Relaxed structures from a DFT study of an interstitial N2 molecule in amorphous InGaZnO4 of low density (5.24 g/cm³)

They can include metastable forms and reference structures, such as a clean host or a free molecule. Learned potentials proposed many of the starting structures, and made any amorphous part.

A periodic cell (Ga24In24N2O96Zn24), relaxed in r2SCAN:
170
Lattice="13.3354 0 0 0 13.3354 0 0 0 13.3354" pbc="T T T"
Ga 11.079 1.258 0.13
O 13.217 5.104 0.095
O 6.18 8.959 0.159
In 12.887 9.692 0.235
O 9.317 1.838 0.376
O 6.697 0.523 0.537
O 4.59 3.323 0.506
O 4.428 11.324 0.533
Ga 8.966 3.626 0.61
Ga 5.56 4.911 0.598
In 1.086 6.664 0.583
O 3.104 6.962 0.636
Zn 7.338 7.381 0.565
O 10.925 10.001 0.792
Zn 5.003 13.065 0.843
Zn 0.108 3.411 0.883
O 7.168 3.939 1.043
Zn 6.061 2.262 1.158
Ga 2 0.908 1.296
N 10.709 6.82 1.448
O 1.752 2.705 1.493
O 8.798 12.347 1.499
O 11.524 0.232 1.64
O 0.103 8.205 1.615
In 5.585 10.065 1.774
O 3.676 0.552 1.951
In 10.736 11.643 1.978
N 10.241 7.602 2.052
O 12.082 2.892 2.214
In 3.364 3.768 2.189
O 9.496 4.277 2.272
O 4.877 5.293 2.312
O 7.595 6.725 2.369
O 12.916 10.789 2.43
O 4.012 8.916 2.485
O 0.773 0.347 2.62
O 1.944 5.434 2.641
In 7.509 0.064 2.686
Zn 7.663 4.843 2.844
In 3.632 6.882 2.755
Ga 12.486 1.237 2.855
O 5.899 11.95 2.946
O 2.467 11.447 3.018
O 6.21 1.631 3.056
Ga 11.05 4.121 3.193
Ga 13.193 9.067 3.22
O 6.864 9.345 3.322
Ga 0.742 11.948 3.266
O 12.302 5.51 3.397
Ga 2.969 9.787 3.695
In 4.049 12.694 3.78
Ga 0.676 4.95 3.886
Ga 7.544 7.727 3.896
O 10.401 11.355 4.008
O 1.442 8.927 4.147
O 3.97 3.133 4.151
O 0.724 3.185 4.422
Ga 5.752 2.689 4.487
O 6.914 4.088 4.455
O 11.996 8.548 4.465
O 12.011 1.042 4.594
O 8.186 0.229 4.74
O 4.166 10.598 4.833
In 6.496 10.744 4.785
O 10.843 3.603 4.904
O 3.518 7.24 4.853
O 9.019 8.211 4.92
Zn 10.414 9.592 4.869
Zn 12.112 6.667 4.956
O 2.914 0.38 5.141
O 0.279 11.896 5.061
O 6.584 6.78 5.231
In 2.428 2.351 5.265
Ga 9.494 12.351 5.258
Zn 12.44 2.734 5.523
O 0.677 5.888 5.516
Zn 1.762 7.59 5.607
O 8.292 11.1 5.839
O 5.625 12.398 5.849
Ga 12.417 13.094 5.803
Ga 7.187 5.13 5.939
O 8.977 5.467 6.019
Ga 6.923 0.307 6.2
O 5.956 1.911 6.184
Zn 1.733 12.641 6.187
In 4.973 7.705 6.268
Ga 9.412 7.18 6.412
O 6.213 9.504 6.534
O 10.786 12.707 6.536
Zn 10.461 4.36 6.619
O 11.216 6.813 6.673
In 4.431 10.786 6.933
O 0.302 0.442 7.02
O 10.413 9.627 6.986
O 1.815 2.911 7.122
Zn 0.718 4.62 7.073
O 0.905 8.31 7.182
O 12.325 3.604 7.295
In 8.191 9.782 7.426
O 3.661 8.882 7.48
O 6.956 4.338 7.591
In 12.152 8.464 7.599
O 2.545 11.662 7.58
O 7.744 0.12 7.832
O 8.398 7.767 7.842
Zn 11.11 11.293 7.801
O 5.227 6.45 7.907
Zn 1.395 10.132 7.99
Ga 1.004 1.637 8.225
In 5.795 2.481 8.296
O 9.855 3.567 8.326
O 12.793 10.416 8.322
O 1.589 5.319 8.651
Ga 11.634 3.095 9.046
Ga 8.255 4.191 8.957
Zn 3.858 5.464 8.986
In 6.887 6.899 9.006
O 4.832 11.087 8.983
O 5.198 0.579 9.111
In 8.913 1.24 9.137
In 1.493 7.378 9.059
O 4.366 3.654 9.177
O 2.357 1.083 9.339
O 7.985 10.752 9.255
In 3.44 12.718 9.269
O 12.758 7.575 9.419
In 6.512 12.344 9.538
O 10.849 1.461 9.588
O 13.322 2.271 9.595
O 7.474 2.636 9.59
In 4.167 8.9 9.575
O 1.971 9.412 9.726
O 10.794 11.808 9.654
O 8.167 5.67 10.021
O 3.323 6.989 10.005
Zn 3.071 2.731 10.136
Zn 0.708 4.303 10.061
O 6.175 8.46 10.124
O 12.107 4.492 10.2
Zn 12.511 10.782 10.239
Ga 9.2 11.547 10.417
Zn 11.662 0.096 10.642
O 8.24 13.181 10.674
O 0.007 12.473 10.762
Ga 12.317 7.782 11.158
O 3.078 12.114 11.264
O 1.818 3.41 11.351
O 6.033 11.385 11.449
Zn 0.587 1.965 11.645
Zn 9.133 6.301 11.605
In 7.098 9.54 11.645
O 11.772 9.535 11.554
Zn 1.895 9.228 11.661
O 11.046 6.724 11.833
O 3.87 9.245 11.768
O 8.794 10.825 12.042
Ga 1.357 12.312 11.984
Ga 4.347 11.022 12.079
In 11.61 4.698 12.179
O 0.553 7.888 12.205
O 10.61 13.234 12.309
O 8.53 8.012 12.384
O 9.566 4.567 12.523
Zn 9.983 9.334 12.614
O 12.29 2.482 12.738
O 1.168 10.679 12.796
O 1.356 0.553 12.93
O 5.926 6.328 12.917
Zn 4.514 7.708 12.864
In 8.519 13.192 12.875

A periodic cell (Ga24In24N2O96Zn24), relaxed in HSE06:
170
Lattice="13.3354 0 0 0 13.3354 0 0 0 13.3354" pbc="T T T"
Ga 11.071 1.276 0.139
O 13.208 5.106 0.116
O 6.186 8.96 0.189
In 12.854 9.825 0.273
O 9.313 1.879 0.363
O 6.663 0.562 0.512
O 4.57 3.348 0.536
In 1.082 6.684 0.495
O 4.464 11.312 0.523
Ga 8.956 3.66 0.62
Ga 5.537 4.928 0.625
Zn 7.334 7.369 0.581
O 3.077 6.98 0.677
O 10.886 10.069 0.779
Zn 4.987 13.07 0.816
Zn 0.103 3.418 0.912
O 7.16 3.969 1.046
Zn 6.057 2.294 1.159
Ga 1.993 0.916 1.294
O 1.754 2.707 1.51
N 10.719 6.83 1.451
O 0.085 8.233 1.498
O 8.737 12.407 1.476
O 11.485 0.235 1.646
In 5.587 10.065 1.792
O 3.66 0.526 1.941
N 10.246 7.621 2.031
In 10.643 11.681 1.962
O 12.073 2.878 2.23
In 3.353 3.782 2.217
O 9.49 4.281 2.283
O 4.853 5.314 2.328
O 7.603 6.738 2.393
O 12.932 10.773 2.401
O 4.043 8.905 2.518
O 0.748 0.324 2.583
In 7.465 0.08 2.699
O 1.958 5.415 2.696
In 3.601 6.883 2.786
Ga 12.472 1.219 2.853
Zn 7.659 4.855 2.862
O 2.454 11.421 3.005
O 5.877 11.963 2.964
O 6.218 1.666 3.053
Ga 13.215 9.035 3.148
Ga 11.037 4.1 3.208
Ga 0.735 11.936 3.248
O 6.874 9.37 3.336
O 12.291 5.473 3.43
Ga 2.975 9.777 3.699
In 4.007 12.681 3.754
Ga 0.672 4.94 3.91
Ga 7.551 7.748 3.911
O 10.383 11.361 3.978
O 1.462 8.853 4.066
O 3.963 3.127 4.163
O 0.723 3.181 4.45
O 12.006 8.539 4.378
Ga 5.748 2.699 4.501
O 6.905 4.102 4.477
O 12.025 1.025 4.591
O 8.181 0.228 4.733
Zn 10.445 9.586 4.848
O 4.137 10.628 4.843
In 6.487 10.761 4.791
O 10.798 3.553 4.904
O 3.538 7.249 4.88
O 9.038 8.205 4.924
Zn 12.124 6.685 4.953
O 0.292 11.893 5.042
O 2.904 0.386 5.112
O 6.608 6.786 5.243
Ga 9.501 12.357 5.242
In 2.43 2.354 5.279
Zn 12.423 2.727 5.518
O 0.672 5.888 5.525
Zn 1.766 7.583 5.612
O 8.293 11.118 5.812
Ga 12.435 13.082 5.797
O 5.646 12.376 5.895
Ga 7.18 5.133 5.967
O 8.967 5.475 6.125
Ga 6.927 0.309 6.203
O 5.929 1.889 6.177
Zn 1.75 12.635 6.18
In 5.003 7.704 6.277
Ga 9.436 7.194 6.426
O 6.231 9.506 6.514
O 10.802 12.693 6.512
Zn 10.389 4.259 6.628
O 11.238 6.876 6.66
In 4.449 10.78 6.941
O 0.312 0.419 7.018
O 10.444 9.661 6.957
O 1.788 2.9 7.119
Zn 0.677 4.614 7.087
O 0.922 8.324 7.185
O 12.281 3.579 7.301
In 8.215 9.816 7.388
O 3.719 8.878 7.488
O 6.957 4.25 7.57
In 12.17 8.493 7.6
O 2.563 11.657 7.575
O 7.731 0.199 7.843
Zn 11.119 11.31 7.816
O 5.35 6.44 7.888
O 8.448 7.83 7.854
Zn 1.407 10.133 8.007
Ga 0.998 1.621 8.224
In 5.806 2.448 8.3
O 12.804 10.428 8.337
O 9.809 3.503 8.358
O 1.521 5.329 8.658
Ga 8.216 4.186 8.963
Zn 3.97 5.467 8.971
In 6.951 6.983 9.018
O 4.828 11.092 8.986
O 5.195 0.569 9.133
Ga 11.621 3.058 9.058
O 4.366 3.635 9.136
In 1.49 7.366 9.072
In 8.892 1.279 9.164
O 7.99 10.831 9.172
O 2.364 1.068 9.319
In 3.444 12.711 9.267
O 12.753 7.607 9.4
In 6.502 12.342 9.544
O 10.831 1.429 9.595
O 13.312 2.244 9.588
O 7.444 2.648 9.642
In 4.176 8.903 9.577
O 1.998 9.394 9.72
O 10.79 11.769 9.682
O 3.36 6.982 9.923
O 8.178 5.687 9.992
Zn 3.078 2.721 10.117
Zn 0.692 4.294 10.061
O 6.19 8.495 10.135
O 12.085 4.443 10.223
Zn 12.511 10.768 10.254
Ga 9.172 11.548 10.404
Zn 11.629 0.066 10.662
O 8.229 13.184 10.693
O 13.323 12.462 10.805
Ga 12.363 7.759 11.155
O 1.821 3.397 11.329
O 3.085 12.1 11.258
O 6.04 11.363 11.44
Zn 0.592 1.964 11.65
Zn 9.153 6.296 11.593
O 11.852 9.506 11.617
Zn 1.896 9.212 11.656
In 7.093 9.522 11.691
O 11.071 6.721 11.813
O 3.878 9.234 11.771
O 0.679 7.725 12.028
O 8.802 10.744 11.98
Ga 1.372 12.307 11.981
Ga 4.357 11.007 12.072
In 11.618 4.704 12.189
O 10.572 13.256 12.331
O 8.529 7.981 12.404
O 9.586 4.583 12.541
Zn 9.998 9.303 12.6
O 12.299 2.475 12.759
O 1.171 10.665 12.782
O 1.381 0.545 12.925
O 5.902 6.335 12.94
Zn 4.498 7.714 12.905
In 8.491 13.298 12.87
